Relaxed structures from a DFT study of these cases:
- an N dangling bond (backed by two Si) with added H near the interface of SiO2 on Si3N4
- an N dangling bond (backed by two Si) near the interface of SiO2 on Si3N4

They can include metastable forms and reference structures, such as a clean host or a free molecule. Learned potentials proposed many of the starting structures, and made any amorphous part.

A periodic cell (H10N81O75Si97, charge +2, net moment 1 μB), relaxed in HSE06:
263
Lattice="11.3 0 0 0 11.3 0 0.0291 0.0511 25.4063" pbc="T T T"
O 6.27 10.18 0.028
Si 6.894 8.682 0.057
O 9.016 5.909 0.346
Si 3.212 9.733 0.272
O 10.563 10.585 0.317
N 1.808 6.474 0.36
N 10.728 7.887 0.411
Si 9.683 2.204 0.651
O 5.05 5.927 0.726
N 4.207 8.357 0.757
N 1.703 9.251 0.891
O 11.099 2.94 0.964
Si 6.127 4.744 0.965
Si 1.174 2.021 1.062
N 3.772 11.151 1.063
N 8.343 3.044 1.233
Si 5.503 10.938 1.193
Si 3.481 3.83 1.335
Si 10.053 6.622 1.36
N 6.284 1.035 1.581
N 6.693 7.988 1.637
O 2.558 2.55 1.716
N 5.102 3.498 1.687
N 9.291 0.835 1.814
Si 10.662 11.11 1.874
Si 7.804 1.56 2.029
N 11.228 5.548 2.035
Si 1.578 6.154 1.99
N 0.697 0.883 2.228
Si 5.135 8.458 2.21
N 7.151 5.228 2.282
N 2.745 4.966 2.362
Si 1.344 9.186 2.583
Si 5.543 2.149 2.689
Si 8.058 3.854 2.702
Si 7.423 6.861 2.658
N 5.242 10.059 2.726
N 9.119 7.126 2.871
H 10.314 9.037 2.896
N 11.019 9.763 2.863
Si 3.783 11.021 2.855
N 1.524 7.546 3.118
N 7.112 2.533 3.37
Si 10.975 4.669 3.487
N 2.435 10.169 3.519
N 4.339 1.259 3.618
N 5.049 7.498 3.742
Si 0.705 1.698 3.83
N 0.849 3.448 3.78
N 9.451 3.928 3.751
Si 2.376 4.245 3.858
H 9.692 1.783 4.051
N 6.363 7.188 4.08
N 10.459 1.278 4.457
Si 9.514 6.766 4.523
N 11.067 6.041 4.685
N 2.395 5.659 4.771
Si 1.331 6.923 4.753
N 1.97 1.134 4.892
N 3.427 3.516 5.001
Si 3.537 1.848 5.086
N 8.215 5.664 5.09
Si 1.918 10.705 5.1
H 7.431 2.39 5.194
Si 8.834 4.088 5.372
Si 5.332 7.042 5.444
N 0.352 10.401 5.687
Si 10.283 0.261 5.763
N 8.016 2.742 5.966
Si 3.275 4.95 5.994
N 9.305 7.648 6.048
N 4.883 5.565 6.148
N 1.891 7.693 6.238
N 3.109 10.113 6.241
N 8.92 10.617 6.283
H 5.57 10.633 6.449
H 10.512 5.25 6.477
N 5.172 8.218 6.645
N 4.185 1.51 6.665
Si 8.455 6.278 6.654
Si 3.385 8.513 6.84
N 9.661 4.821 6.889
Si 9.321 9.069 6.974
Si 4.299 11.117 6.982
N 10.697 0.852 7.291
N 2.285 5.174 7.401
Si 0.363 10.667 7.396
Si 7.429 2.449 7.574
Si 5.788 5.175 7.587
N 7.073 6.416 7.593
N 6.028 3.478 7.702
Si 1.846 6.796 7.772
N 7.762 9.123 7.848
Si 7.999 10.872 7.798
N 6.797 0.836 7.922
Si 6.431 8.077 7.964
N 10.782 9.306 7.974
N 1.611 0.284 8.141
Si 4.597 2.506 8.095
N 0.429 3.278 8.113
N 3.201 7.677 8.348
Si 0.473 1.572 8.357
Si 10.119 3.905 8.354
N 8.887 2.736 8.509
Si 1.878 4.071 8.628
N 4.197 10.836 8.7
N 3.15 3.025 8.852
N 0.572 6.947 8.941
N 4.873 5.493 8.953
N 8.899 11.19 9.213
Si 5.64 0.361 9.255
Si 0.253 8.617 9.321
Si 2.565 11.004 9.436
Si 4.307 7.008 9.498
N 5.652 8.111 9.517
Si 9.402 1.49 9.61
N 5.036 1.849 9.698
N 10.14 4.93 9.701
H 5.234 4.972 9.745
N 11.098 1.385 9.949
N 1.689 9.566 9.853
N 1.66 4.808 10.173
Si 0.233 5.771 10.251
N 6.473 10.648 10.291
Si 3.517 2.3 10.43
H 9.44 4.736 10.404
N 2.386 0.997 10.683
Si 8.048 11.202 10.702
N 10.909 8.693 10.895
Si 5.882 9.144 10.887
N 8.429 1.607 10.99
N 3.822 6.502 11.057
H 8.794 7.075 11.059
Si 0.635 0.891 11.373
Si 2.895 5.025 11.366
Si 1.175 9.233 11.472
N 3.653 3.49 11.697
Si 9.964 7.572 11.794
N 11.161 6.284 11.867
O 7.077 8.769 11.937
N 4.478 9.176 11.918
N 8.71 10.79 12.243
Si 3.757 7.651 12.343
N 0.934 10.7 12.26
N 2.032 8.035 12.402
Si 9.077 1.201 12.511
N 10.782 1.625 12.582
O 2.204 5.424 12.784
O 5.589 4.762 12.917
Si 1.148 6.641 12.96
Si 7.453 9.961 13.027
N 6.095 11.076 13.025
Si 4.525 3.552 13.255
N 9.605 8.2 13.335
Si 4.619 10.255 13.325
O 3.261 11.123 13.496
O 5.403 2.252 13.561
H 10.205 8.98 13.577
O 8.03 1.668 13.674
N 4.648 7.065 13.757
Si 1.7 10.761 13.79
Si 6.008 5.977 13.91
O 7.446 6.781 13.874
Si 6.5 1.163 13.957
Si 0.118 1.907 14.13
O 1.192 3.099 14.182
O 0.836 6.907 14.528
Si 8.403 7.954 14.532
O 0.924 0.587 14.6
O 3.596 3.749 14.602
O 1.504 9.442 14.665
N 7.575 9.464 14.665
N 4.858 9.559 14.896
O 10.249 2.173 15.184
O 6.212 5.169 15.305
Si 4.524 7.933 15.252
Si 2.245 3.298 15.417
O 6.381 0.548 15.464
Si 1.534 8.048 15.468
Si 6.287 10.21 15.641
O 3.053 7.656 15.829
O 9.11 7.755 15.96
O 2.427 1.881 16.231
O 5.644 7.403 16.319
O 1.527 4.369 16.445
Si 6.336 5.969 16.704
Si 10.244 1.983 16.786
O 10.503 5.791 16.829
O 0.827 8.256 16.888
O 8.761 1.519 17.148
O 0.098 0.963 17.243
Si 9.3 6.783 17.235
O 6.157 9.972 17.243
O 7.822 6.099 17.335
Si 1.701 0.903 17.362
Si 0.209 4.66 17.391
O 10.578 3.36 17.52
O 1.987 10.583 17.471
O 5.46 5.119 17.716
Si 1.238 9.269 18.098
O 4.686 2.775 18.352
Si 7.978 1.786 18.524
O 7.282 3.247 18.53
O 9.671 7.515 18.644
Si 5.839 10.774 18.621
O 6.843 0.702 18.715
O 2.269 1.575 18.723
Si 5.806 3.892 18.692
O 11.113 9.716 18.725
O 4.382 0.153 18.764
O 0.606 5.077 18.885
Si 3.833 1.636 19.122
O 2.113 8.414 19.191
Si 9.991 8.855 19.511
O 9.051 1.527 19.696
O 8.582 9.601 19.731
O 6.049 9.839 19.932
O 5.748 4.59 20.14
O 3.853 6.552 20.172
Si 0.759 4.962 20.481
Si 2.526 7.459 20.45
O 3.934 2.101 20.665
O 1.851 3.799 20.734
Si 7.402 9.849 20.821
O 1.336 6.432 20.904
Si 4.853 5.59 21.028
O 10.612 8.75 21.022
Si 8.991 0.995 21.216
O 10.679 4.538 21.28
Si 3.156 3.237 21.499
O 7.706 11.315 21.491
O 10.28 0.082 21.563
O 2.912 8.419 21.716
O 4.013 4.543 21.942
O 5.829 6.504 21.914
O 8.988 2.398 22.036
O 7.326 8.692 21.959
Si 10.879 9.976 22.07
O 1.16 10.254 22.309
Si 10.078 3.535 22.433
O 2.702 2.472 22.828
Si 6.843 7.382 22.781
Si 2.207 9.196 22.925
O 11.312 2.661 22.989
O 8.113 6.478 23.253
O 10.206 9.495 23.458
Si 1.429 2.929 23.667
O 9.388 4.319 23.688
O 1.448 4.607 23.77
O 1.299 8.155 23.794
O 3.667 6.531 23.985
O 3.221 9.833 24.043
N 6.109 7.801 24.284
Si 8.37 5.348 24.386
Si 2.536 5.498 24.578
H 9.623 1.756 24.691
O 1.526 1.889 24.917
O 6.958 4.715 24.942
Si 10.003 9.3 25.026
Si 4.731 7.157 25.055
O 3.36 4.247 25.204
O 8.464 8.97 25.23
Si 1.094 7.99 25.374

A periodic cell (H10N81O75Si97, charge +1), relaxed in HSE06:
263
Lattice="11.3 0 0 0 11.3 0 0.0291 0.0511 25.4063" pbc="T T T"
O 6.275 10.182 0.037
Si 6.875 8.672 0.086
O 9.03 5.893 0.342
Si 3.222 9.715 0.302
O 10.533 10.581 0.324
N 1.789 6.475 0.367
N 10.71 7.887 0.426
Si 9.679 2.212 0.672
O 5.023 5.905 0.715
N 4.206 8.356 0.801
N 1.691 9.255 0.896
O 11.101 2.944 0.969
Si 6.124 4.759 0.989
Si 1.174 2.021 1.069
N 3.773 11.146 1.073
N 8.339 3.052 1.248
Si 5.509 10.923 1.214
Si 3.477 3.833 1.34
Si 10.029 6.62 1.385
N 6.282 1.038 1.581
N 6.683 7.978 1.64
O 2.56 2.543 1.717
N 5.096 3.498 1.69
N 9.288 0.844 1.828
Si 10.652 11.109 1.88
Si 7.796 1.567 2.04
N 11.218 5.544 2.043
Si 1.565 6.152 1.998
N 0.691 0.881 2.229
N 7.142 5.24 2.301
Si 5.137 8.428 2.309
N 2.724 4.958 2.361
Si 1.338 9.187 2.59
Si 5.536 2.149 2.69
Si 8.042 3.868 2.715
Si 7.371 6.886 2.741
N 5.255 10.067 2.739
N 9.109 7.115 2.878
H 10.308 9.038 2.908
N 11.012 9.765 2.871
Si 3.795 11.008 2.864
N 1.505 7.546 3.121
N 7.103 2.535 3.379
Si 10.969 4.666 3.493
N 2.43 10.17 3.522
N 4.335 1.259 3.621
N 4.935 7.412 3.689
Si 0.706 1.696 3.832
N 0.844 3.442 3.784
N 9.449 3.915 3.756
Si 2.37 4.241 3.861
H 9.698 1.797 4.06
N 6.511 7.361 4.153
N 10.46 1.278 4.46
Si 9.504 6.764 4.523
N 11.06 6.034 4.692
N 2.376 5.65 4.774
Si 1.322 6.918 4.753
N 1.968 1.134 4.899
N 3.431 3.518 4.999
Si 3.538 1.851 5.083
N 8.229 5.651 5.105
Si 1.922 10.704 5.101
H 7.442 2.39 5.189
Si 5.343 7.075 5.319
Si 8.845 4.084 5.378
N 0.352 10.403 5.689
Si 10.283 0.261 5.762
N 8.028 2.732 5.967
Si 3.305 4.969 5.975
N 4.904 5.591 6.112
N 9.322 7.64 6.061
N 1.887 7.692 6.234
N 3.107 10.11 6.246
N 8.924 10.618 6.282
H 10.518 5.25 6.474
H 5.573 10.625 6.457
N 5.158 8.194 6.627
N 4.187 1.507 6.665
Si 8.458 6.278 6.659
Si 3.402 8.498 6.82
N 9.674 4.817 6.897
Si 9.314 9.064 6.968
Si 4.298 11.112 6.977
N 10.696 0.853 7.293
N 2.304 5.178 7.395
Si 0.362 10.666 7.395
Si 5.788 5.196 7.547
Si 7.428 2.456 7.568
N 7.09 6.413 7.613
N 6.029 3.488 7.691
Si 1.851 6.797 7.761
N 7.752 9.126 7.839
Si 7.994 10.869 7.786
N 6.799 0.84 7.923
Si 6.415 8.072 7.92
N 10.778 9.309 7.978
N 1.611 0.283 8.142
Si 4.605 2.512 8.084
N 0.438 3.278 8.116
N 3.191 7.687 8.347
Si 0.478 1.573 8.352
Si 10.125 3.904 8.352
N 8.89 2.739 8.51
Si 1.89 4.076 8.613
N 4.198 10.842 8.703
N 3.155 3.023 8.849
N 4.87 5.497 8.925
N 0.575 6.943 8.939
Si 5.642 0.367 9.248
N 8.898 11.188 9.205
Si 0.256 8.613 9.313
Si 2.571 11.003 9.428
Si 4.308 7.011 9.474
N 5.65 8.115 9.498
Si 9.405 1.487 9.597
N 5.043 1.855 9.695
N 10.15 4.92 9.709
H 5.258 4.985 9.711
N 11.101 1.383 9.946
N 1.69 9.568 9.853
N 1.67 4.806 10.167
Si 0.242 5.768 10.244
N 6.471 10.653 10.291
Si 3.522 2.3 10.419
H 9.452 4.723 10.412
N 2.39 0.996 10.684
Si 8.049 11.201 10.69
N 10.915 8.689 10.893
Si 5.885 9.14 10.862
N 8.435 1.604 10.983
N 3.833 6.502 11.045
H 8.8 7.067 11.062
Si 0.642 0.889 11.362
Si 2.905 5.027 11.352
Si 1.179 9.232 11.465
N 3.657 3.488 11.693
Si 9.973 7.566 11.789
N 11.172 6.28 11.865
O 7.076 8.766 11.927
N 4.485 9.174 11.91
N 8.712 10.786 12.235
Si 3.765 7.649 12.328
N 0.935 10.698 12.258
N 2.041 8.037 12.401
Si 9.081 1.196 12.5
N 10.786 1.62 12.578
O 2.218 5.426 12.777
O 5.596 4.758 12.916
Si 1.159 6.64 12.952
Si 7.453 9.958 13.012
N 6.097 11.075 13.022
Si 4.527 3.55 13.245
N 9.614 8.195 13.332
Si 4.623 10.25 13.312
O 3.265 11.119 13.493
O 5.407 2.252 13.561
H 10.206 8.984 13.565
O 8.034 1.665 13.667
N 4.656 7.063 13.75
Si 1.703 10.759 13.782
Si 6.505 1.161 13.949
Si 6.014 5.976 13.904
O 7.454 6.778 13.873
Si 0.121 1.903 14.123
O 1.189 3.101 14.183
O 0.847 6.904 14.524
Si 8.409 7.956 14.525
O 0.934 0.588 14.597
O 3.598 3.745 14.597
O 1.506 9.444 14.666
N 7.578 9.463 14.655
N 4.862 9.558 14.889
O 10.252 2.164 15.18
Si 4.53 7.932 15.242
O 6.218 5.169 15.3
Si 2.247 3.299 15.412
O 6.387 0.549 15.458
Si 1.541 8.047 15.463
Si 6.29 10.21 15.631
O 3.061 7.656 15.824
O 9.111 7.761 15.958
O 2.428 1.883 16.231
O 5.648 7.401 16.314
O 1.533 4.373 16.442
Si 6.342 5.968 16.699
Si 10.247 1.984 16.782
O 10.507 5.796 16.822
O 0.836 8.253 16.886
O 8.763 1.529 17.146
O 0.1 0.966 17.244
Si 9.305 6.788 17.232
O 6.158 9.974 17.235
O 7.827 6.1 17.33
Si 1.703 0.903 17.362
Si 0.214 4.665 17.386
O 10.582 3.365 17.507
O 1.986 10.583 17.473
O 5.469 5.116 17.712
Si 1.239 9.267 18.1
O 4.69 2.777 18.357
Si 7.983 1.787 18.527
O 7.285 3.247 18.542
O 9.676 7.513 18.643
Si 5.843 10.774 18.617
O 6.846 0.703 18.704
O 2.273 1.575 18.721
Si 5.809 3.896 18.699
O 11.11 9.712 18.72
O 4.387 0.156 18.762
O 0.604 5.077 18.881
Si 3.836 1.637 19.126
O 2.112 8.416 19.195
Si 9.995 8.851 19.519
O 9.058 1.515 19.692
O 8.581 9.589 19.736
O 6.054 9.839 19.926
O 5.746 4.601 20.14
O 3.845 6.553 20.175
Si 0.755 4.961 20.48
Si 2.52 7.461 20.462
O 3.932 2.102 20.668
O 1.854 3.802 20.721
Si 7.401 9.841 20.828
O 1.326 6.433 20.9
Si 4.849 5.597 21.037
O 10.62 8.749 21.025
Si 8.998 0.988 21.217
O 10.674 4.533 21.27
Si 3.151 3.24 21.503
O 7.707 11.312 21.484
O 10.285 0.073 21.56
O 2.901 8.415 21.727
O 4.011 4.542 21.941
O 5.822 6.514 21.914
O 8.991 2.393 22.027
O 7.314 8.69 21.964
Si 10.884 9.97 22.085
O 1.165 10.25 22.319
Si 10.072 3.538 22.437
O 2.688 2.475 22.825
Si 6.824 7.388 22.808
O 11.31 2.671 22.99
Si 2.205 9.188 22.951
O 8.096 6.48 23.263
O 10.204 9.495 23.465
Si 1.424 2.943 23.678
O 9.367 4.324 23.672
O 1.444 4.621 23.757
O 1.28 8.153 23.804
O 3.652 6.544 24.001
O 3.222 9.814 24.063
N 6.083 7.809 24.293
Si 8.358 5.349 24.4
Si 2.526 5.507 24.591
H 9.619 1.77 24.71
O 1.519 1.896 24.918
O 6.952 4.717 24.957
Si 9.981 9.289 25.037
Si 4.714 7.17 25.09
O 3.328 4.237 25.205
O 8.442 8.949 25.196
Si 1.076 7.993 25.39

A periodic cell (H10N81O75Si97, net moment 1 μB), relaxed in HSE06:
263
Lattice="11.3 0 0 0 11.3 0 0.0291 0.0511 25.4063" pbc="T T T"
O 6.304 10.151 0.129
Si 6.862 8.628 0.235
Si 3.214 9.741 0.298
O 10.496 10.587 0.331
O 9.033 5.887 0.36
N 1.811 6.485 0.356
N 10.724 7.874 0.438
Si 9.648 2.256 0.701
O 5.002 5.919 0.77
N 4.19 8.376 0.795
N 1.68 9.278 0.878
O 11.09 2.964 0.964
Si 1.157 2.034 1.067
Si 6.13 4.796 1.067
N 3.777 11.158 1.077
N 8.309 3.096 1.288
Si 3.486 3.831 1.324
Si 5.509 10.918 1.271
Si 10.022 6.619 1.412
N 6.276 1.038 1.621
O 2.567 2.538 1.676
N 5.098 3.51 1.71
N 9.273 0.876 1.833
N 6.612 7.963 1.82
Si 10.629 11.131 1.887
N 11.234 5.542 2.022
Si 1.571 6.154 1.985
Si 7.783 1.6 2.074
N 0.681 0.89 2.22
N 2.727 4.955 2.336
N 7.116 5.278 2.41
Si 5.014 8.424 2.358
Si 1.32 9.206 2.576
Si 5.528 2.163 2.718
Si 8.046 3.898 2.793
N 5.199 10.063 2.782
Si 7.38 6.913 2.933
N 9.138 7.109 2.89
H 10.285 9.056 2.939
N 10.995 9.774 2.857
Si 3.759 11.036 2.875
N 1.532 7.565 3.089
N 7.085 2.553 3.408
Si 10.994 4.639 3.464
N 2.393 10.199 3.513
N 4.314 1.275 3.63
N 0.883 3.436 3.748
N 9.499 3.866 3.736
N 4.468 7.464 3.684
Si 0.71 1.705 3.832
Si 2.394 4.247 3.846
H 9.73 1.882 4.102
N 10.466 1.29 4.452
Si 9.648 6.73 4.526
N 11.164 6.029 4.647
N 6.766 7.338 4.55
N 2.419 5.665 4.74
Si 1.369 6.929 4.724
N 1.961 1.145 4.904
N 3.431 3.521 4.998
Si 3.527 1.861 5.103
N 8.43 5.566 5.102
Si 1.892 10.722 5.1
H 7.413 2.468 5.198
Si 5.192 7.166 5.196
Si 9.024 4.031 5.451
N 0.323 10.414 5.67
Si 10.278 0.309 5.777
N 9.22 7.798 5.82
Si 7.756 6.85 5.904
N 8.055 2.722 5.958
Si 3.292 4.973 5.971
N 4.851 5.643 6.051
N 1.865 7.696 6.222
N 3.065 10.141 6.245
N 8.911 10.686 6.272
H 10.828 5.027 6.373
H 5.547 10.657 6.431
N 5.05 8.261 6.568
N 4.177 1.529 6.683
N 10.158 4.321 6.656
Si 3.346 8.526 6.816
Si 9.276 9.087 6.886
Si 4.275 11.128 6.973
N 10.722 0.845 7.317
N 2.273 5.163 7.381
N 6.991 6.553 7.388
Si 0.345 10.634 7.377
Si 7.465 2.488 7.549
Si 5.789 5.262 7.451
N 6.06 3.537 7.66
Si 1.829 6.786 7.749
N 7.68 9.163 7.734
Si 7.971 10.897 7.746
N 6.788 0.87 7.916
Si 6.319 8.131 7.854
N 10.746 9.276 7.94
N 1.622 0.204 8.139
Si 4.672 2.541 8.089
Si 10.247 3.796 8.242
N 0.578 3.154 8.267
N 3.161 7.685 8.341
Si 0.524 1.49 8.409
N 8.925 2.712 8.502
Si 1.949 4.057 8.635
N 4.206 10.84 8.699
N 3.259 3.081 8.88
N 4.91 5.536 8.87
N 0.577 6.946 8.94
Si 5.655 0.367 9.235
N 8.87 11.16 9.184
Si 0.228 8.6 9.294
Si 4.297 7.011 9.449
Si 2.583 10.967 9.43
N 5.617 8.142 9.466
Si 9.403 1.456 9.578
N 10.215 4.857 9.589
H 5.278 4.981 9.632
N 5.086 1.853 9.709
N 1.679 9.546 9.858
N 11.082 1.263 9.967
H 9.376 4.811 10.146
N 1.702 4.827 10.166
Si 0.241 5.738 10.203
N 6.462 10.646 10.294
Si 3.556 2.292 10.415
N 2.4 0.99 10.665
Si 8.046 11.179 10.673
Si 5.867 9.137 10.843
N 10.896 8.678 10.886
N 8.437 1.575 10.974
N 3.859 6.488 11.038
H 8.793 7.033 11.039
Si 0.645 0.854 11.367
Si 2.921 5.019 11.351
Si 1.165 9.207 11.457
N 3.662 3.472 11.709
N 11.164 6.25 11.838
Si 9.967 7.535 11.765
O 7.05 8.744 11.918
N 4.471 9.167 11.91
N 8.703 10.758 12.227
Si 3.76 7.635 12.316
N 0.944 10.671 12.268
N 2.033 8.013 12.393
Si 9.08 1.169 12.485
N 10.784 1.589 12.59
O 2.227 5.416 12.778
O 5.597 4.737 12.934
Si 1.149 6.616 12.931
Si 7.439 9.937 12.996
N 6.089 11.059 13.027
Si 4.522 3.532 13.251
N 9.606 8.164 13.316
Si 4.614 10.237 13.309
H 10.175 8.979 13.516
O 3.265 11.116 13.508
O 5.406 2.239 13.585
O 8.037 1.639 13.663
N 4.653 7.052 13.751
Si 1.704 10.742 13.787
Si 6.508 1.143 13.947
Si 6.005 5.962 13.911
O 7.451 6.753 13.886
Si 0.114 1.879 14.129
O 1.176 3.083 14.197
O 0.836 6.886 14.509
Si 8.408 7.94 14.516
O 0.933 0.568 14.612
O 3.592 3.729 14.609
N 7.569 9.442 14.644
O 1.516 9.426 14.672
N 4.851 9.545 14.892
O 10.25 2.146 15.193
Si 4.518 7.918 15.24
O 6.198 5.163 15.318
Si 2.238 3.289 15.417
O 6.394 0.531 15.46
Si 1.532 8.023 15.453
Si 6.286 10.193 15.623
O 3.05 7.631 15.825
O 9.109 7.758 15.956
O 2.416 1.877 16.247
O 5.632 7.398 16.325
O 1.527 4.369 16.449
Si 6.33 5.969 16.708
Si 10.242 1.983 16.793
O 10.501 5.797 16.832
O 0.824 8.243 16.879
O 8.754 1.543 17.163
Si 9.296 6.79 17.234
O 6.154 9.967 17.234
O 0.088 0.963 17.27
O 7.821 6.1 17.331
Si 1.693 0.897 17.375
Si 0.21 4.665 17.392
O 10.579 3.366 17.515
O 1.968 10.576 17.486
O 5.472 5.122 17.74
Si 1.222 9.251 18.099
O 4.688 2.792 18.387
Si 7.976 1.785 18.547
O 7.28 3.247 18.587
Si 5.838 10.769 18.613
O 6.84 0.697 18.705
O 2.269 1.569 18.733
Si 5.807 3.909 18.735
O 9.656 7.513 18.653
O 11.098 9.691 18.738
O 4.385 0.162 18.76
O 0.596 5.081 18.889
Si 3.832 1.64 19.137
O 2.103 8.399 19.188
Si 9.976 8.843 19.544
O 9.05 1.495 19.708
O 8.562 9.579 19.769
O 6.038 9.834 19.926
O 5.749 4.628 20.172
O 3.843 6.567 20.214
Si 0.742 4.965 20.489
Si 2.508 7.469 20.473
O 3.921 2.101 20.681
O 1.846 3.809 20.724
O 1.316 6.436 20.908
Si 7.371 9.84 20.851
Si 4.846 5.612 21.079
O 10.593 8.74 21.053
Si 8.967 0.986 21.241
O 10.656 4.541 21.273
Si 3.137 3.241 21.512
O 7.663 11.323 21.49
O 10.232 0.054 21.609
O 2.868 8.453 21.719
O 8.966 2.402 22.029
O 4.002 4.538 21.956
O 5.804 6.527 21.977
O 7.271 8.707 22.003
Si 10.828 9.95 22.138
Si 10.045 3.55 22.446
O 1.106 10.255 22.363
O 2.662 2.47 22.824
Si 6.816 7.401 22.872
O 11.29 2.688 22.986
Si 2.178 9.205 22.962
O 8.098 6.494 23.285
O 10.124 9.46 23.503
Si 1.403 2.949 23.683
O 9.331 4.33 23.674
O 1.445 4.627 23.756
O 1.272 8.149 23.799
O 3.671 6.544 24.001
O 3.209 9.837 24.054
Si 8.344 5.363 24.433
N 6.108 7.791 24.383
Si 2.537 5.508 24.588
H 9.572 1.824 24.734
O 1.486 1.896 24.911
O 6.935 4.763 25.012
Si 4.703 7.166 25.124
Si 9.956 9.268 25.093
O 3.347 4.237 25.184
Si 1.079 7.996 25.391
O 8.439 8.88 25.365
